Relaxed structures: Mg3CdS4

A uniaxial stress strained Mg3CdS4 along [001]. Positive strain is tensile. The atoms and the rest of the lattice relaxed, so that the only stress is the imposed one.

Mg3CdS4 (P-43m), relaxed in HSEsol (VASP):
{"group": "P-43m", "cell": {"a": 5.674}, "sites": [["Cd", "1a", 0, 0, 0], ["Mg", "3c", 0, 0.5, 0.5], ["S", "4e", 0.2563, 0.2563, 0.2563]]}

Mg3CdS4 (P-43m), relaxed in LDA (SIESTA):
{"group": "P-43m", "cell": {"a": 5.672}, "sites": [["Cd", "1a", 0, 0, 0], ["Mg", "3c", 0, 0.5, 0.5], ["S", "4e", 0.2552, 0.2552, 0.2552]]}

Mg3CdS4 (P-43m), -0.75% uniaxial strain along [001], relaxed in r2SCAN (VASP):
{"group": "P-42m", "cell": {"a": 5.726, "c": 5.665}, "sites": [["Cd", "1a", 0, 0, 0], ["Mg", "1d", 0.5, 0.5, 0], ["Mg", "2f", 0, 0.5, 0.5], ["S", "4n", 0.2572, 0.2572, 0.2573]]}

Mg3CdS4 (P-43m), -0.75% uniaxial strain along [001], relaxed in PBEsol (VASP):
{"group": "P-42m", "cell": {"a": 5.71, "c": 5.649}, "sites": [["Cd", "1a", 0, 0, 0], ["Mg", "1d", 0.5, 0.5, 0], ["Mg", "2f", 0, 0.5, 0.5], ["S", "4n", 0.256, 0.256, 0.2562]]}

Mg3CdS4 (P-43m), -0.75% uniaxial strain along [001], relaxed in HSEsol (VASP):
{"group": "P-42m", "cell": {"a": 5.691, "c": 5.631}, "sites": [["Cd", "1a", 0, 0, 0], ["Mg", "1d", 0.5, 0.5, 0], ["Mg", "2f", 0, 0.5, 0.5], ["S", "4n", 0.2562, 0.2562, 0.2564]]}

Mg3CdS4 (P-43m), -0.75% uniaxial strain along [001], relaxed in LDA (SIESTA):
{"group": "P-42m", "cell": {"a": 5.69, "c": 5.63}, "sites": [["Cd", "1a", 0, 0, 0], ["Mg", "1d", 0.5, 0.5, 0], ["Mg", "2f", 0, 0.5, 0.5], ["S", "4n", 0.2551, 0.2551, 0.2553]]}

Mg3CdS4 (P-43m), -1.5% uniaxial strain along [001], relaxed in r2SCAN (VASP):
{"group": "P-42m", "cell": {"a": 5.744, "c": 5.623}, "sites": [["Cd", "1a", 0, 0, 0], ["Mg", "1d", 0.5, 0.5, 0], ["Mg", "2f", 0, 0.5, 0.5], ["S", "4n", 0.2572, 0.2572, 0.2575]]}

Mg3CdS4 (P-43m), -1.5% uniaxial strain along [001], relaxed in PBEsol (VASP):
{"group": "P-42m", "cell": {"a": 5.728, "c": 5.607}, "sites": [["Cd", "1a", 0, 0, 0], ["Mg", "1d", 0.5, 0.5, 0], ["Mg", "2f", 0, 0.5, 0.5], ["S", "4n", 0.256, 0.256, 0.2563]]}

Mg3CdS4 (P-43m), -1.5% uniaxial strain along [001], relaxed in HSEsol (VASP):
{"group": "P-42m", "cell": {"a": 5.709, "c": 5.588}, "sites": [["Cd", "1a", 0, 0, 0], ["Mg", "1d", 0.5, 0.5, 0], ["Mg", "2f", 0, 0.5, 0.5], ["S", "4n", 0.2562, 0.2562, 0.2565]]}

Mg3CdS4 (P-43m), -1.5% uniaxial strain along [001], relaxed in LDA (SIESTA):
{"group": "P-42m", "cell": {"a": 5.708, "c": 5.587}, "sites": [["Cd", "1a", 0, 0, 0], ["Mg", "1d", 0.5, 0.5, 0], ["Mg", "2f", 0, 0.5, 0.5], ["S", "4n", 0.2551, 0.2551, 0.2554]]}

Mg3CdS4 (P-43m), -2.25% uniaxial strain along [001], relaxed in r2SCAN (VASP):
{"group": "P-42m", "cell": {"a": 5.762, "c": 5.58}, "sites": [["Cd", "1a", 0, 0, 0], ["Mg", "1d", 0.5, 0.5, 0], ["Mg", "2f", 0, 0.5, 0.5], ["S", "4n", 0.2571, 0.2571, 0.2576]]}

Mg3CdS4 (P-43m), -2.25% uniaxial strain along [001], relaxed in PBEsol (VASP):
{"group": "P-42m", "cell": {"a": 5.747, "c": 5.564}, "sites": [["Cd", "1a", 0, 0, 0], ["Mg", "1d", 0.5, 0.5, 0], ["Mg", "2f", 0, 0.5, 0.5], ["S", "4n", 0.2559, 0.2559, 0.2564]]}

Mg3CdS4 (P-43m), -2.25% uniaxial strain along [001], relaxed in HSEsol (VASP):
{"group": "P-42m", "cell": {"a": 5.728, "c": 5.546}, "sites": [["Cd", "1a", 0, 0, 0], ["Mg", "1d", 0.5, 0.5, 0], ["Mg", "2f", 0, 0.5, 0.5], ["S", "4n", 0.2561, 0.2561, 0.2566]]}

Mg3CdS4 (P-43m), -2.25% uniaxial strain along [001], relaxed in LDA (SIESTA):
{"group": "P-42m", "cell": {"a": 5.726, "c": 5.545}, "sites": [["Cd", "1a", 0, 0, 0], ["Mg", "1d", 0.5, 0.5, 0], ["Mg", "2f", 0, 0.5, 0.5], ["S", "4n", 0.2551, 0.2551, 0.2555]]}

Mg3CdS4 (P-43m), -2.25% uniaxial strain along [001], other dimensions held, relaxed in r2SCAN (VASP):
{"group": "P-42m", "cell": {"a": 5.708, "c": 5.58}, "sites": [["Cd", "1a", 0, 0, 0], ["Mg", "1d", 0.5, 0.5, 0], ["Mg", "2f", 0, 0.5, 0.5], ["S", "4n", 0.2573, 0.2573, 0.2577]]}

Mg3CdS4 (P-43m), -2.25% uniaxial strain along [001], other dimensions held, relaxed in PBEsol (VASP):
{"group": "P-42m", "cell": {"a": 5.692, "c": 5.564}, "sites": [["Cd", "1a", 0, 0, 0], ["Mg", "1d", 0.5, 0.5, 0], ["Mg", "2f", 0, 0.5, 0.5], ["S", "4n", 0.2561, 0.2561, 0.2565]]}

Mg3CdS4 (P-43m), -2.25% uniaxial strain along [001], other dimensions held, relaxed in HSEsol (VASP):
{"group": "P-42m", "cell": {"a": 5.674, "c": 5.546}, "sites": [["Cd", "1a", 0, 0, 0], ["Mg", "1d", 0.5, 0.5, 0], ["Mg", "2f", 0, 0.5, 0.5], ["S", "4n", 0.2564, 0.2564, 0.2567]]}

Mg3CdS4 (P-43m), -2.25% uniaxial strain along [001], other dimensions held, relaxed in LDA (SIESTA):
{"group": "P-42m", "cell": {"a": 5.673, "c": 5.545}, "sites": [["Cd", "1a", 0, 0, 0], ["Mg", "1d", 0.5, 0.5, 0], ["Mg", "2f", 0, 0.5, 0.5], ["S", "4n", 0.2553, 0.2553, 0.2557]]}
